Relaxed structures from a DFT study of these cases:
- an In dangling bond (backed by two P and one O) near the interface of Al2O3 on In-terminated InP(001)
- an In dangling bond (backed by two P and one O) with added H near the interface of Al2O3 on In-terminated InP(001)

They can include metastable forms and reference structures, such as a clean host or a free molecule. Learned potentials proposed many of the starting structures, and made any amorphous part.

A periodic cell (Al58H3In56O98P48, net moment 1 μB), relaxed in r2SCAN:
263
Lattice="11.8136 0 0 0 11.8136 0 0.3338 0.4991 31.6408" pbc="T T T"
In 0.514 0.132 0.065
In 8.991 3.047 0.132
O 7.894 10.853 0.101
In 2.769 3.306 0.201
In 11.506 6.299 0.156
In 6.066 0.049 0.41
In 8.928 9.232 0.896
In 2.939 9.084 0.998
P 4.519 4.759 1.528
P 7.415 1.781 1.688
P 10.285 4.649 1.676
P 7.321 7.485 1.746
P 1.558 1.717 1.802
P 1.354 7.408 1.834
P 10.652 10.779 1.848
P 4.551 10.651 2.018
In 11.834 3.208 3.147
In 5.903 3.289 3.122
In 8.97 0.309 3.182
In 3.065 6.072 3.199
In 8.847 6.092 3.239
In 5.984 9 3.328
In 0.044 9.107 3.306
In 2.976 0.334 3.374
P 4.546 1.786 4.725
P 10.394 1.779 4.707
P 1.54 4.625 4.662
P 7.379 4.646 4.729
P 4.415 7.613 4.739
P 10.36 7.579 4.709
P 7.51 10.564 4.655
P 1.552 10.563 4.78
In 5.994 0.208 6.134
In 11.837 0.251 6.174
In 2.992 3.182 6.187
In 8.911 3.195 6.193
In 0.081 6.122 6.159
In 5.926 6.161 6.194
In 8.925 9.093 6.194
In 2.999 9.098 6.257
P 7.493 1.615 7.644
P 1.516 1.711 7.668
P 4.393 4.711 7.66
P 10.402 4.679 7.67
P 1.509 7.611 7.691
P 7.428 7.637 7.674
P 4.51 10.587 7.674
P 10.399 10.566 7.673
In 6.56 3.777 8.567
In 2.958 0.194 9.113
In 8.946 0.206 9.18
In 11.864 3.196 9.151
In 2.98 6.161 9.184
In 8.949 6.189 9.157
In 5.967 9.108 9.165
In 11.861 9.101 9.152
H 5.104 2.442 9.982
P 10.41 1.705 10.648
P 1.492 4.696 10.65
P 4.495 7.609 10.643
P 1.5 10.576 10.644
P 7.498 4.742 10.712
P 10.416 7.64 10.665
P 7.452 10.561 10.656
P 4.323 1.583 10.796
In 8.964 3.212 12.116
In 2.969 9.063 12.071
In 8.914 9.078 12.139
In 6.033 0.228 12.162
In 11.853 0.227 12.168
In 2.924 3.253 12.162
In 5.975 6.175 12.171
In 11.853 6.152 12.174
P 4.463 10.536 13.496
P 1.475 1.777 13.627
P 7.474 1.78 13.588
P 4.478 4.668 13.602
P 1.519 7.647 13.64
P 10.347 10.559 13.637
P 10.407 4.65 13.665
P 7.495 7.6 13.671
In 3.032 0.25 14.922
In 5.993 9.179 14.996
In 8.921 0.305 15.094
In 5.939 3.183 15.087
In 2.996 6.128 15.071
In 11.765 9.033 15.137
In 11.836 3.2 15.219
In 8.947 6.078 15.191
P 1.413 10.742 16.38
P 4.635 1.474 16.457
P 4.61 7.589 16.457
P 7.281 10.778 16.489
P 1.565 4.708 16.617
P 10.402 1.649 16.692
P 7.424 4.574 16.655
P 10.489 7.451 16.756
In 2.97 9.121 17.461
In 8.818 9.125 17.558
In 3.038 2.933 17.664
In 6.318 6.434 17.976
In 0.329 0.414 18.202
In 8.834 2.993 18.194
O 1.482 7.954 18.363
In 6.033 0.349 18.471
In 0.462 6.167 18.479
O 7.289 8.113 18.61
O 1.496 2.023 18.787
O 7.765 1.402 19.156
O 4.428 3.306 19.16
H 9.594 4.084 19.302
O 2.644 10.156 19.314
O 8.594 10.247 19.373
O 3.34 5.976 19.67
Al 1.283 9 19.749
O 4.289 0.673 19.759
O 5.6 10.239 19.815
O 0.669 4.587 19.919
Al 7.111 9.297 19.93
Al 4.565 4.813 20.002
O 6.042 5.816 19.975
O 11.383 9.332 19.985
O 11.521 11.776 20.126
Al 1.085 2.908 20.243
Al 10.071 10.658 20.337
Al 3.946 10.838 20.329
O 11.694 6.936 20.631
Al 4.342 2.22 20.749
Al 7.924 1.408 20.966
O 11.367 2.461 21.002
O 6.211 2.163 21.129
Al 3.04 6.792 21.146
O 2.229 8.316 21.096
O 2.559 2.917 21.229
O 9.49 0.446 21.345
Al 0.398 5.484 21.406
O 7.117 8.23 21.392
Al 6.158 6.709 21.545
Al 10.925 8.33 21.499
O 4.712 4.004 21.59
O 9.532 9.545 21.619
O 8.487 3.053 21.702
Al 11.332 0.799 21.819
O 3.149 10.629 21.992
Al 10.214 3.248 22.134
Al 6.648 3.665 22.129
O 2.065 5.634 22.139
O 4.493 6.893 22.141
O 7.257 11.936 22.138
O 4.229 1.155 22.344
O 10.873 4.877 22.406
O 1.204 0.89 22.552
Al 3.02 4.058 22.593
O 6.869 5.429 22.558
O 9.819 7.377 22.631
Al 2.121 9.238 22.626
Al 8.428 8.562 22.686
O 0.301 9.05 22.674
Al 5.905 1.053 22.812
Al 8.903 11.507 23.017
Al 2.814 12.111 23.003
O 10.799 11.459 23.228
O 10.928 2.277 23.439
O 6.438 2.664 23.577
Al 10.187 6.012 23.653
O 1.562 3.708 23.764
O 2.84 8.086 23.789
O 4.1 4.724 23.877
O 8.495 9.974 23.868
Al 0.994 2.021 23.962
Al 3.771 6.542 23.981
O 7.566 7.695 24.025
Al 11.729 10.211 23.982
O 8.756 1.11 24.155
O 1.746 10.322 24.237
Al 7.158 6.011 24.257
O 8.871 5.183 24.448
O 2.743 1.209 24.548
O 6.085 0.418 24.582
O 11.668 6.346 24.593
Al 7.254 1.729 24.808
Al 1.128 5.087 24.871
O 5.275 6.834 24.854
Al 10.23 1.621 25.095
Al 8.13 8.944 25.296
Al 2.359 8.961 25.255
O 12.017 1.412 25.414
Al 4.988 4.511 25.385
O 6.723 4.744 25.422
O 2.563 5.939 25.388
O 10.952 9.548 25.412
O 6.321 9.554 25.581
O 9.403 7.577 25.758
Al 8.456 4.118 25.898
Al 11.322 7.751 25.875
O 10.153 3.305 25.972
Al 3.651 1.365 26.063
O 4.574 2.928 26.129
Al 5.371 8.153 26.051
Al 6.039 11.227 26.051
O 7.761 2.49 26.255
O 1.204 8.3 26.385
O 3.693 8.733 26.365
O 9.687 0.452 26.483
O 0.999 4.259 26.451
O 4.525 11.781 26.742
O 8.55 9.713 26.9
Al 10.228 10.507 26.884
Al 0.718 0.956 26.996
O 4.466 5.296 27.001
Al 2.585 5.064 27.142
Al 11.368 3.572 27.238
O 11.062 6.514 27.195
Al 9.297 6.629 27.239
O 6.534 7.439 27.238
O 12.033 11.153 27.234
O 2.357 1.417 27.31
O 8.614 5.033 27.439
O 6.899 12.071 27.397
Al 8.386 1.274 27.59
Al 2.566 8.062 27.748
Al 4.786 3.617 27.892
O 11.507 1.976 28.043
O 1.897 6.401 28.109
Al 5.529 6.305 28.256
Al 7.63 8.846 28.255
O 3.045 3.77 28.369
O 10.783 9.412 28.414
O 4.128 7.519 28.535
Al 5.358 12.133 28.527
O 4.863 2.044 28.618
O 6.132 4.604 28.639
Al 12.057 6.113 28.556
O 6.057 9.672 28.616
O 8.817 7.462 28.66
O 8.546 2.661 28.764
O 11.641 4.412 28.819
Al 0.386 10.347 28.768
Al 3.045 1.896 28.939
Al 7.862 4.24 28.905
O 1.976 9.501 28.852
O 9.197 12.106 29.026
O 3.663 11.922 29.336
Al 10.642 1.206 29.417
Al 5.148 8.535 29.562
Al 9.991 8.389 29.674
O 11.449 7.099 29.8
O 8.45 9.53 29.767
O 6.106 7.079 29.915
O 11.78 11.695 29.893
Al 2.999 10.48 29.968
Al 8.03 11.2 29.991
O 6.43 12.012 30.006
O 1.726 2.139 30.144
Al 0.556 3.482 30.171
O 8.115 4.83 30.603
O 10.904 2.467 30.725
O 4.151 9.351 30.71
H 4.295 2.989 30.857
O 1.278 4.733 31.182
O 10.376 8.449 31.423
O 2.096 10.82 31.429
In 6.797 6.212 31.633

A periodic cell (Al58H3In56O98P48, net moment 1 μB), relaxed in r2SCAN:
263
Lattice="11.8136 0 0 0 11.8136 0 0.3338 0.4991 31.6408" pbc="T T T"
In 0.517 0.14 0.056
In 8.995 3.041 0.119
In 11.518 6.289 0.148
O 7.897 10.856 0.097
In 2.769 3.313 0.198
In 6.07 0.049 0.408
In 8.93 9.233 0.884
In 2.948 9.089 0.995
P 4.526 4.77 1.519
P 7.418 1.783 1.683
P 10.293 4.642 1.668
P 7.317 7.495 1.745
P 1.552 1.726 1.8
P 1.362 7.411 1.827
P 10.649 10.79 1.836
P 4.561 10.648 2.026
In 5.895 3.287 3.105
In 8.97 0.313 3.18
In 11.823 3.2 3.157
In 3.08 6.084 3.19
In 8.867 6.107 3.208
In 5.992 9.002 3.348
In 0.048 9.116 3.28
In 2.99 0.354 3.353
P 1.552 4.63 4.649
P 4.551 1.797 4.721
P 10.374 1.781 4.73
P 7.411 4.639 4.689
P 10.365 7.593 4.688
P 1.549 10.588 4.747
P 7.513 10.582 4.67
P 4.432 7.595 4.767
In 6.011 0.244 6.148
In 0.074 6.116 6.116
In 11.842 0.255 6.175
In 2.986 3.19 6.174
In 8.888 3.209 6.207
In 6.004 6.137 6.163
In 8.938 9.097 6.183
In 3.014 9.156 6.214
P 4.534 4.621 7.634
P 10.395 4.696 7.65
P 1.485 7.655 7.633
P 1.532 1.712 7.665
P 7.446 1.706 7.685
P 7.44 7.639 7.665
P 4.52 10.61 7.669
P 10.397 10.572 7.67
In 3.403 6.521 8.771
In 11.78 3.123 9.098
In 8.934 6.174 9.141
In 3.017 0.249 9.151
In 8.923 0.228 9.154
In 5.996 3.186 9.183
In 6.002 9.149 9.156
In 11.855 9.118 9.18
H 2.014 5.42 10.013
P 4.487 1.728 10.633
P 7.469 4.692 10.62
P 1.514 10.603 10.625
P 10.377 1.687 10.654
P 10.396 7.625 10.656
P 4.544 7.654 10.673
P 7.459 10.586 10.654
P 1.294 4.502 10.829
In 5.984 0.266 12.12
In 8.926 3.211 12.107
In 2.939 9.082 12.075
In 8.909 9.089 12.14
In 11.853 0.225 12.169
In 3.041 3.162 12.164
In 6.023 6.136 12.155
In 11.764 6.178 12.264
P 4.461 10.541 13.475
P 1.49 1.769 13.611
P 7.454 1.77 13.58
P 4.494 4.674 13.595
P 1.512 7.646 13.643
P 10.35 10.559 13.633
P 10.352 4.625 13.693
P 7.5 7.59 13.658
In 3.031 0.239 14.926
In 5.99 9.178 14.979
In 8.912 0.301 15.089
In 5.933 3.172 15.095
In 2.995 6.117 15.072
In 11.843 3.188 15.217
In 8.926 6.081 15.224
In 11.748 9.028 15.153
P 4.608 7.59 16.444
P 1.409 10.732 16.38
P 4.629 1.465 16.462
P 7.271 10.774 16.481
P 1.56 4.704 16.614
P 10.402 1.639 16.685
P 7.405 4.567 16.669
P 10.48 7.445 16.776
In 2.965 9.111 17.467
In 8.809 9.132 17.56
In 3.035 2.93 17.662
In 6.304 6.438 17.981
In 0.33 0.407 18.207
In 8.838 2.99 18.194
O 1.481 7.939 18.368
In 6.029 0.35 18.48
In 0.426 6.161 18.478
O 7.278 8.116 18.611
O 1.492 2.022 18.787
O 7.774 1.401 19.158
O 4.426 3.299 19.161
H 9.613 4.086 19.289
O 2.633 10.15 19.316
O 8.586 10.246 19.38
O 3.359 5.977 19.669
O 4.278 0.668 19.766
Al 1.277 8.986 19.751
O 5.59 10.228 19.827
O 0.679 4.588 19.925
Al 7.103 9.295 19.935
Al 4.574 4.806 20.001
O 6.053 5.807 19.98
O 11.377 9.326 19.986
O 11.521 11.77 20.131
Al 1.087 2.907 20.245
Al 10.069 10.655 20.338
Al 3.938 10.831 20.33
O 11.699 6.938 20.646
Al 4.339 2.214 20.75
Al 7.928 1.406 20.967
O 11.369 2.458 21.002
O 6.212 2.157 21.13
Al 3.049 6.79 21.142
O 2.232 8.312 21.099
O 2.561 2.914 21.233
O 9.492 0.445 21.349
Al 0.407 5.484 21.41
O 7.12 8.227 21.395
Al 6.162 6.705 21.547
Al 10.923 8.33 21.505
O 4.716 4 21.591
O 9.533 9.549 21.628
O 8.489 3.052 21.701
Al 11.333 0.796 21.819
O 3.146 10.627 21.996
Al 10.217 3.248 22.132
Al 6.649 3.662 22.127
O 2.076 5.634 22.141
O 4.498 6.893 22.144
O 7.26 11.934 22.141
O 4.23 1.155 22.35
O 10.878 4.876 22.407
O 1.204 0.889 22.555
Al 3.025 4.056 22.593
O 6.873 5.426 22.561
O 9.817 7.378 22.636
Al 2.123 9.236 22.627
Al 8.427 8.563 22.69
O 0.303 9.052 22.677
Al 5.907 1.052 22.81
Al 8.905 11.504 23.018
Al 2.815 12.11 23.004
O 10.8 11.462 23.236
O 10.93 2.279 23.441
O 6.441 2.664 23.576
Al 10.192 6.01 23.65
O 1.564 3.708 23.764
O 2.842 8.085 23.792
O 4.103 4.723 23.877
O 8.494 9.974 23.874
Al 0.994 2.022 23.96
Al 3.773 6.542 23.975
O 7.564 7.694 24.03
Al 11.732 10.213 23.985
O 8.757 1.109 24.157
O 1.748 10.322 24.242
Al 7.166 6.007 24.256
O 8.877 5.182 24.449
O 2.743 1.209 24.549
O 6.086 0.419 24.584
O 11.671 6.346 24.593
Al 7.256 1.73 24.808
Al 1.131 5.086 24.87
O 5.272 6.827 24.859
Al 10.234 1.619 25.091
Al 8.13 8.943 25.299
Al 2.362 8.961 25.257
O 12.02 1.414 25.415
Al 4.991 4.522 25.386
O 6.728 4.745 25.425
O 2.567 5.936 25.389
O 10.954 9.548 25.414
O 6.321 9.554 25.584
O 9.404 7.578 25.759
Al 8.459 4.116 25.896
Al 11.324 7.75 25.873
O 10.154 3.301 25.973
Al 5.372 8.151 26.049
Al 3.655 1.369 26.06
O 4.575 2.934 26.13
Al 6.041 11.227 26.051
O 7.762 2.489 26.257
O 1.206 8.299 26.387
O 3.695 8.733 26.367
O 9.69 0.451 26.484
O 1 4.26 26.452
O 4.529 11.786 26.745
O 8.552 9.712 26.904
Al 10.23 10.506 26.883
Al 0.723 0.955 26.994
O 4.469 5.299 27.006
Al 2.588 5.064 27.14
Al 11.37 3.57 27.236
O 11.064 6.514 27.193
Al 9.299 6.628 27.238
O 6.536 7.441 27.24
O 12.037 11.153 27.232
O 2.362 1.419 27.309
O 8.618 5.032 27.437
O 6.903 12.069 27.4
Al 8.39 1.273 27.587
Al 2.568 8.062 27.748
Al 4.79 3.62 27.891
O 11.514 1.976 28.044
O 1.901 6.4 28.11
Al 5.532 6.306 28.257
Al 7.634 8.843 28.257
O 3.048 3.771 28.371
O 10.785 9.413 28.416
O 4.13 7.521 28.54
Al 5.36 12.136 28.524
O 4.867 2.048 28.62
O 6.137 4.606 28.64
Al 12.06 6.113 28.551
O 6.065 9.675 28.622
O 8.821 7.46 28.661
O 8.554 2.658 28.765
O 11.64 4.412 28.817
Al 0.39 10.346 28.765
Al 3.049 1.899 28.935
Al 7.867 4.238 28.899
O 1.979 9.502 28.855
O 9.199 12.103 29.025
O 3.665 11.926 29.336
Al 10.644 1.204 29.412
Al 5.151 8.539 29.562
Al 9.996 8.386 29.674
O 11.456 7.1 29.796
O 8.455 9.526 29.773
O 6.111 7.083 29.913
O 11.785 11.695 29.89
Al 3.002 10.484 29.968
Al 8.029 11.197 29.985
O 6.43 12.013 30.006
O 1.734 2.143 30.145
Al 0.56 3.482 30.163
O 8.129 4.831 30.595
O 10.912 2.463 30.723
O 4.155 9.356 30.711
H 4.301 2.99 30.866
O 1.279 4.737 31.175
O 10.378 8.438 31.426
O 2.104 10.828 31.432
In 6.813 6.212 31.623

A periodic cell (Al58H3In56O98P48, charge +1), relaxed in HSE06:
263
Lattice="11.8136 0 0 0 11.8136 0 0.3338 0.4991 31.6408" pbc="T T T"
In 0.514 0.129 0.052
In 8.972 3.042 0.128
O 7.862 10.816 0.094
In 2.737 3.308 0.21
In 11.495 6.282 0.152
In 6.061 0.018 0.418
In 8.91 9.212 0.869
In 2.93 9.08 0.969
P 4.508 4.739 1.546
P 7.409 1.757 1.692
P 10.278 4.633 1.684
P 1.537 1.703 1.812
P 1.357 7.399 1.825
P 7.311 7.473 1.763
P 10.63 10.759 1.841
P 4.545 10.621 2.032
In 5.883 3.252 3.113
In 8.956 0.283 3.179
In 11.806 3.181 3.157
In 3.066 6.073 3.195
In 8.847 6.083 3.23
In 11.844 9.084 3.276
In 2.974 0.321 3.36
In 5.974 8.977 3.351
P 4.531 1.769 4.734
P 10.358 1.758 4.731
P 1.535 4.615 4.654
P 7.353 4.641 4.704
P 10.355 7.57 4.707
P 1.553 10.527 4.749
P 7.492 10.56 4.68
P 4.419 7.576 4.776
In 11.829 0.187 6.119
In 0.092 6.122 6.124
In 5.99 0.217 6.155
In 3.002 3.209 6.173
In 8.825 3.187 6.159
In 5.943 6.124 6.214
In 8.919 9.077 6.185
In 3.003 9.095 6.25
P 1.553 1.643 7.611
P 10.341 4.693 7.611
P 7.426 1.692 7.69
P 4.466 4.65 7.692
P 1.502 7.602 7.68
P 7.431 7.617 7.674
P 4.504 10.584 7.679
P 10.381 10.562 7.671
In 11.509 2.821 8.782
In 3.074 6.217 9.114
In 3.01 0.209 9.174
In 8.871 0.179 9.156
In 5.952 3.18 9.158
In 8.902 6.154 9.166
In 5.97 9.104 9.156
In 11.845 9.087 9.152
H 0.842 4.124 10.086
P 4.472 1.716 10.634
P 7.427 4.68 10.622
P 10.39 7.613 10.649
P 1.505 10.564 10.626
P 10.351 1.659 10.667
P 4.519 7.627 10.652
P 7.427 10.555 10.66
P 1.723 4.918 10.867
In 5.987 0.274 12.114
In 8.916 3.245 12.1
In 2.981 9.079 12.079
In 8.911 9.084 12.13
In 11.884 0.208 12.16
In 3.067 3.17 12.18
In 5.999 6.159 12.152
In 11.824 6.247 12.262
P 4.47 10.562 13.482
P 1.495 1.78 13.596
P 7.466 1.778 13.568
P 4.517 4.675 13.618
P 10.395 4.654 13.64
P 7.499 7.596 13.649
P 10.355 10.563 13.614
P 1.54 7.695 13.678
In 3.039 0.256 14.929
In 5.994 9.184 14.976
In 8.916 0.301 15.069
In 5.968 3.188 15.105
In 3.012 6.13 15.077
In 11.843 3.207 15.192
In 8.957 6.095 15.191
In 11.769 9.076 15.159
P 4.616 7.602 16.445
P 1.422 10.767 16.395
P 4.644 1.485 16.457
P 7.286 10.776 16.466
P 10.399 1.66 16.648
P 1.569 4.706 16.6
P 7.444 4.593 16.653
P 10.499 7.469 16.739
In 2.969 9.122 17.459
In 8.811 9.121 17.548
In 3.041 2.933 17.671
In 6.317 6.441 17.979
In 0.309 0.453 18.189
In 8.832 2.978 18.182
O 1.48 7.964 18.357
In 6.039 0.345 18.478
In 0.5 6.167 18.49
O 7.284 8.119 18.596
O 1.488 2.043 18.778
O 7.758 1.402 19.149
O 4.416 3.316 19.161
H 9.606 4.048 19.289
O 2.682 10.135 19.309
O 8.614 10.234 19.354
O 3.324 5.974 19.679
O 4.302 0.677 19.752
Al 1.303 9.003 19.753
O 5.63 10.264 19.806
O 0.662 4.588 19.916
Al 7.127 9.296 19.926
Al 4.551 4.816 20.013
O 6.022 5.825 19.962
O 11.413 9.345 20.004
O 11.503 11.792 20.092
Al 1.089 2.913 20.249
Al 10.081 10.652 20.335
Al 3.964 10.844 20.331
O 11.698 6.933 20.617
Al 4.35 2.224 20.753
Al 7.928 1.412 20.967
O 11.374 2.461 21.006
O 6.217 2.171 21.125
O 2.237 8.316 21.099
O 2.563 2.92 21.23
Al 3.036 6.789 21.158
O 9.491 0.439 21.339
Al 0.392 5.484 21.405
O 7.117 8.223 21.38
Al 6.157 6.705 21.54
Al 10.936 8.328 21.497
O 4.712 4.001 21.592
O 9.532 9.525 21.596
O 8.496 3.051 21.696
Al 11.332 0.797 21.812
O 3.151 10.635 21.984
Al 10.219 3.245 22.136
Al 6.655 3.661 22.129
O 2.056 5.631 22.14
O 4.495 6.885 22.137
O 7.266 11.949 22.142
O 4.24 1.15 22.34
O 10.872 4.877 22.406
O 1.205 0.892 22.548
O 6.874 5.427 22.548
Al 3.017 4.061 22.597
O 9.827 7.374 22.627
Al 2.127 9.242 22.625
Al 8.435 8.554 22.677
O 0.309 9.039 22.677
Al 5.913 1.056 22.817
Al 8.911 11.509 23.014
Al 2.817 12.117 22.997
O 10.808 11.446 23.203
O 10.93 2.274 23.44
O 6.454 2.659 23.572
Al 10.19 6.015 23.656
O 1.564 3.707 23.766
O 2.85 8.085 23.78
O 4.099 4.731 23.875
O 8.503 9.968 23.851
Al 0.99 2.021 23.957
Al 3.776 6.545 23.98
O 7.566 7.695 24.019
Al 11.734 10.206 23.973
O 8.773 1.1 24.161
Al 7.168 6.008 24.248
O 1.751 10.315 24.226
O 8.872 5.188 24.45
O 2.744 1.209 24.543
O 6.097 0.423 24.588
O 11.668 6.346 24.595
Al 7.272 1.726 24.802
Al 1.132 5.091 24.867
O 5.275 6.834 24.86
Al 10.23 1.635 25.107
Al 2.363 8.956 25.243
Al 8.136 8.949 25.286
O 12.016 1.425 25.416
Al 4.985 4.537 25.389
O 6.723 4.749 25.414
O 2.567 5.94 25.384
O 10.96 9.557 25.411
O 6.327 9.564 25.591
O 9.407 7.583 25.75
Al 8.454 4.126 25.901
Al 11.324 7.758 25.87
O 10.154 3.317 25.978
Al 3.648 1.385 26.062
O 4.561 2.953 26.134
Al 5.376 8.159 26.05
Al 6.044 11.239 26.062
O 7.772 2.492 26.245
O 1.209 8.306 26.376
O 3.695 8.742 26.354
O 9.69 0.466 26.499
O 0.996 4.278 26.451
O 4.535 11.814 26.749
O 8.561 9.718 26.891
Al 10.235 10.515 26.88
Al 0.713 0.972 26.997
O 4.461 5.314 27.008
Al 2.581 5.079 27.137
Al 11.37 3.587 27.238
O 11.06 6.532 27.196
Al 9.296 6.64 27.232
O 6.532 7.452 27.247
O 12.026 11.172 27.238
O 2.353 1.429 27.307
O 8.608 5.047 27.439
O 6.899 12.085 27.412
Al 8.386 1.29 27.594
Al 2.569 8.079 27.737
Al 4.773 3.64 27.89
O 11.509 1.995 28.05
O 1.901 6.419 28.105
Al 7.646 8.853 28.249
Al 5.523 6.32 28.257
O 3.034 3.787 28.366
O 10.793 9.422 28.416
Al 12.062 6.128 28.548
O 4.131 7.544 28.528
Al 5.354 12.176 28.529
O 4.852 2.076 28.632
O 6.124 4.622 28.638
O 6.091 9.677 28.644
O 8.823 7.468 28.657
O 8.535 2.68 28.76
O 11.645 4.428 28.817
O 1.978 9.524 28.842
Al 0.387 10.363 28.765
Al 3.035 1.919 28.932
Al 7.85 4.253 28.904
O 9.182 12.13 29.044
O 3.662 11.946 29.332
Al 10.635 1.218 29.413
Al 5.154 8.546 29.558
Al 10 8.391 29.667
O 11.466 7.105 29.805
O 8.473 9.538 29.758
O 6.079 7.076 29.935
O 11.773 11.708 29.896
Al 3.005 10.499 29.952
Al 8.007 11.198 29.973
O 6.416 12.032 30.017
O 1.716 2.147 30.146
Al 0.543 3.486 30.164
O 8.087 4.821 30.622
O 10.883 2.483 30.722
O 4.149 9.366 30.699
H 4.267 3.024 30.859
O 1.255 4.723 31.201
O 10.355 8.416 31.425
O 2.104 10.833 31.419
In 6.767 6.202 31.637
